Relaxed surfaces of HfI2 (P63/mmc)

Miller indices refer to the conventional cell with roughly a = 3.7 Å, c = 14.3 Å. A slab's termination, or an adsorbate's site, needn't be the most stable one. Unless it was free, the lattice is the bulk crystal's, which may come from another functional.

A (0001) slab (2 Hf and 4 I atoms), relaxed in r2SCAN+rVV10:
6
Lattice="3.7385 0 0 -1.8692 3.2376 0 0 0 26.282" pbc="T T F"
I 1.869 1.079 7.5
Hf 0 2.158 9.439
I 1.869 1.079 11.378
I 0 2.158 14.904
Hf 1.869 1.079 16.843
I 0 2.158 18.782

A (10-15) slab (10 Hf and 20 I atoms), relaxed in r2SCAN+rVV10:
30
Lattice="3.7385 0 0 1.8692 21.9391 0 0 0 26.9666" pbc="T T F"
I 1.869 21.089 6.613
I 1.869 10.639 7.728
Hf 3.738 21.697 8.736
I 3.738 1.731 9.824
I 3.738 7.986 9.788
I 3.738 18.995 9.792
Hf 3.738 10.836 9.951
I 1.869 13 10.535
Hf 1.869 20.901 11.016
I 1.869 5.559 11.897
Hf 1.869 8.47 11.962
I 1.869 16.69 12.113
I 3.738 10.527 12.792
Hf 3.738 18.789 12.865
I 3.738 21.748 13.058
I 3.738 3.019 13.909
Hf 3.738 5.978 14.102
I 3.738 14.24 14.175
I 1.869 8.077 14.854
Hf 1.869 16.297 15.004
I 1.869 19.208 15.07
Hf 1.869 3.866 15.95
I 1.869 11.767 16.431
Hf 3.738 13.931 17.015
I 1.869 1.097 17.142
I 3.738 5.772 17.175
I 3.738 16.781 17.179
Hf 3.738 3.07 18.231
I 1.869 14.128 19.239
I 1.869 3.678 20.354
